Relaxed crystal structures

Fe4Co (I4/mmm), relaxed in r2SCAN+rVV10:
{"group": "I4/mmm", "cell": {"a": 2.826, "c": 14.275}, "sites": [["Fe", "4e", 0, 0, 0.2004], ["Fe", "4e", 0, 0, 0.4021], ["Co", "2a", 0, 0, 0]]}

Fe5Ni7 (P4/mmm), relaxed in r2SCAN+rVV10:
{"group": "P4/mmm", "cell": {"a": 3.522, "c": 10.581}, "sites": [["Fe", "1a", 0, 0, 0], ["Ni", "1c", 0.5, 0.5, 0], ["Ni", "4i", 0, 0.5, 0.1634], ["Fe", "2g", 0, 0, 0.3329], ["Fe", "2h", 0.5, 0.5, 0.3332], ["Ni", "2e", 0, 0.5, 0.5]]}
